Relaxed structures from a DFT study of Br2 adsorbed on Si(100)-(2×1), with one H on each dimer atom

They can include metastable forms and reference structures, such as a clean host or a free molecule. Learned potentials proposed many of the starting structures, and made any amorphous part.

A slab (Br2H24Si56), relaxed in r2SCAN+rVV10 with the first 32 atoms held:
82
Lattice="10.8715 0 0 0 10.8715 0 0 0 27" pbc="T T F"
H 0.806 0.806 5.006
H 6.239 0.804 5
H 1.912 1.912 5.006
H 7.35 1.914 5
H 3.524 3.524 5.006
H 8.957 3.522 5
H 4.63 4.63 5.006
H 10.068 4.632 5
H 0.804 6.239 5
H 6.242 6.242 5.006
H 7.348 7.348 5.006
H 1.914 7.35 5
H 3.522 8.957 5
H 8.959 8.959 5.006
H 4.632 10.068 5
H 10.066 10.066 5.006
Si 0 0 5.928
Si 5.436 0 5.928
Si 2.718 2.718 5.928
Si 8.154 2.718 5.928
Si 0 5.436 5.928
Si 5.436 5.436 5.928
Si 2.718 8.154 5.928
Si 8.154 8.154 5.928
Si 4.077 1.359 7.287
Si 9.513 1.359 7.287
Si 1.359 4.077 7.287
Si 6.795 4.077 7.287
Si 4.077 6.795 7.287
Si 9.513 6.795 7.287
Si 1.359 9.513 7.287
Si 6.795 9.513 7.287
Si 8.131 0.022 8.643
Si 5.46 2.693 8.643
Si 10.849 2.742 8.644
Si 8.177 5.415 8.644
Si 2.693 5.46 8.643
Si 0.022 8.13 8.644
Si 5.413 8.178 8.645
Si 2.743 10.848 8.643
Si 1.362 1.359 9.915
Si 4.074 4.075 9.914
Si 6.798 6.8 9.921
Si 9.512 9.512 9.919
Si 6.794 1.355 10.083
Si 9.513 4.08 10.084
Si 1.357 6.794 10.085
Si 4.077 9.512 10.087
Si 2.718 2.718 11.233
Si 5.44 5.431 11.227
Si 8.154 8.158 11.244
Si 0.006 10.869 11.227
Si 5.434 -0.001 11.49
Si 8.156 2.714 11.476
Si -0.001 5.439 11.491
Si 2.711 8.158 11.486
Si 9.595 1.281 12.709
Si 3.997 1.435 12.727
Si 1.434 3.998 12.726
Si 6.718 4.143 12.716
Si 4.137 6.704 12.713
Si 9.438 6.877 12.737
Si 6.877 9.449 12.743
Si 1.275 9.588 12.733
Si 2.208 0.507 13.947
Si 0.503 2.209 13.942
Si 4.932 3.22 13.944
Si 3.225 4.919 13.947
Si 7.654 5.92 13.94
Si 5.952 7.619 13.906
Si 10.358 8.668 13.966
Si 8.67 10.387 13.956
H 2.587 0.131 15.341
H 0.116 2.586 15.333
H 5.315 2.845 15.337
H 2.851 5.31 15.338
H 8.011 5.535 15.335
H 5.503 7.965 15.317
H 8.316 10.832 15.332
H 10.741 8.291 15.357
Br 7.12 8.421 16.812
Br 8.738 9.058 18.375

A slab (Br2H24Si56), relaxed in r2SCAN+rVV10 with the first 32 atoms held:
82
Lattice="10.8715 0 0 0 10.8715 0 0 0 27" pbc="T T F"
H 0.806 0.806 5.006
H 6.239 0.804 5
H 1.912 1.912 5.006
H 7.35 1.914 5
H 3.524 3.524 5.006
H 8.957 3.522 5
H 4.63 4.63 5.006
H 10.068 4.632 5
H 0.804 6.239 5
H 6.242 6.242 5.006
H 7.348 7.348 5.006
H 1.914 7.35 5
H 3.522 8.957 5
H 8.959 8.959 5.006
H 4.632 10.068 5
H 10.066 10.066 5.006
Si 0 0 5.928
Si 5.436 0 5.928
Si 2.718 2.718 5.928
Si 8.154 2.718 5.928
Si 0 5.436 5.928
Si 5.436 5.436 5.928
Si 2.718 8.154 5.928
Si 8.154 8.154 5.928
Si 4.077 1.359 7.287
Si 9.513 1.359 7.287
Si 1.359 4.077 7.287
Si 6.795 4.077 7.287
Si 4.077 6.795 7.287
Si 9.513 6.795 7.287
Si 1.359 9.513 7.287
Si 6.795 9.513 7.287
Si 8.133 0.024 8.644
Si 5.46 2.695 8.644
Si 10.848 2.74 8.644
Si 8.178 5.412 8.643
Si 2.694 5.462 8.643
Si 0.024 8.13 8.645
Si 5.411 8.178 8.643
Si 2.74 10.849 8.643
Si 1.358 1.358 9.919
Si 4.077 4.08 9.914
Si 6.793 6.792 9.914
Si 9.518 9.515 9.921
Si 6.799 1.36 10.084
Si 9.512 4.075 10.085
Si 1.359 6.795 10.087
Si 4.073 9.512 10.083
Si 0.004 0 11.244
Si 2.715 2.725 11.227
Si 5.436 5.435 11.233
Si 8.149 8.158 11.226
Si 5.433 0.002 11.476
Si 8.157 2.717 11.491
Si 0.004 5.429 11.486
Si 2.717 8.153 11.49
Si 9.595 1.285 12.737
Si 4 1.441 12.708
Si 1.435 3.994 12.733
Si 6.716 4.152 12.727
Si 4.153 6.715 12.727
Si 9.423 6.857 12.713
Si 6.861 9.436 12.715
Si 1.294 9.594 12.743
Si 4.927 3.221 13.942
Si 3.225 4.926 13.947
Si 7.638 5.944 13.947
Si 5.939 7.65 13.944
Si 10.338 8.669 13.91
Si 8.638 10.372 13.94
Si 2.233 0.515 13.954
Si 0.515 2.205 13.965
H 2.679 0.16 15.329
H 5.303 2.834 15.333
H 2.85 5.305 15.341
H 8.028 5.57 15.338
H 5.564 8.033 15.337
H 10.686 8.222 15.318
H 8.25 10.732 15.334
H 0.139 2.588 15.357
Br 0.261 9.863 16.82
Br 0.888 0.631 18.362

A slab (Br2H24Si56), relaxed in r2SCAN+rVV10 with the first 32 atoms held:
82
Lattice="10.8715 0 0 0 10.8715 0 0 0 27" pbc="T T F"
H 0.806 0.806 5.006
H 6.239 0.804 5
H 1.912 1.912 5.006
H 7.35 1.914 5
H 3.524 3.524 5.006
H 8.957 3.522 5
H 4.63 4.63 5.006
H 10.068 4.632 5
H 0.804 6.239 5
H 6.242 6.242 5.006
H 7.348 7.348 5.006
H 1.914 7.35 5
H 3.522 8.957 5
H 8.959 8.959 5.006
H 4.632 10.068 5
H 10.066 10.066 5.006
Si 0 0 5.928
Si 5.436 0 5.928
Si 2.718 2.718 5.928
Si 8.154 2.718 5.928
Si 0 5.436 5.928
Si 5.436 5.436 5.928
Si 2.718 8.154 5.928
Si 8.154 8.154 5.928
Si 4.077 1.359 7.287
Si 9.513 1.359 7.287
Si 1.359 4.077 7.287
Si 6.795 4.077 7.287
Si 4.077 6.795 7.287
Si 9.513 6.795 7.287
Si 1.359 9.513 7.287
Si 6.795 9.513 7.287
Si 8.155 0.014 8.643
Si 5.439 2.702 8.639
Si 10.846 2.744 8.649
Si 2.704 5.434 8.642
Si 8.174 5.416 8.642
Si 0.016 8.151 8.639
Si 5.41 8.18 8.648
Si 2.744 10.846 8.648
Si 1.361 1.358 9.922
Si 6.794 6.796 9.918
Si 6.795 1.36 10.025
Si 4.05 4.042 9.965
Si 1.358 6.795 10.025
Si 9.547 9.54 9.965
Si 9.507 4.083 10.085
Si 4.075 9.515 10.098
Si 5.429 5.427 11.23
Si 8.162 8.161 11.23
Si 0.048 0.043 11.312
Si 2.675 2.67 11.313
Si 8.11 2.713 11.443
Si 0.005 5.48 11.443
Si 5.475 0.026 11.451
Si 2.693 8.115 11.451
Si 9.525 1.306 12.719
Si 1.412 4.065 12.719
Si 6.709 4.153 12.722
Si 4.147 6.71 12.71
Si 9.437 6.88 12.722
Si 6.88 9.443 12.71
Si 4.06 1.428 12.756
Si 1.291 9.53 12.756
H 4.121 9.469 13.67
Si 7.642 5.948 13.93
Si 5.942 7.648 13.92
Si 3.082 10.507 13.93
Si 10.682 2.908 13.978
Si 4.932 3.243 13.979
Si 3.219 4.943 13.963
Si 10.347 8.658 13.979
Si 8.647 10.371 13.963
H 9.673 3.916 14.414
H 8.01 5.58 15.328
H 5.568 8.021 15.314
H 5.319 2.875 15.371
H 2.841 5.338 15.351
H 10.714 8.271 15.371
H 8.252 10.748 15.351
Br 0.655 2.064 15.862
Br 3.111 10.478 16.165
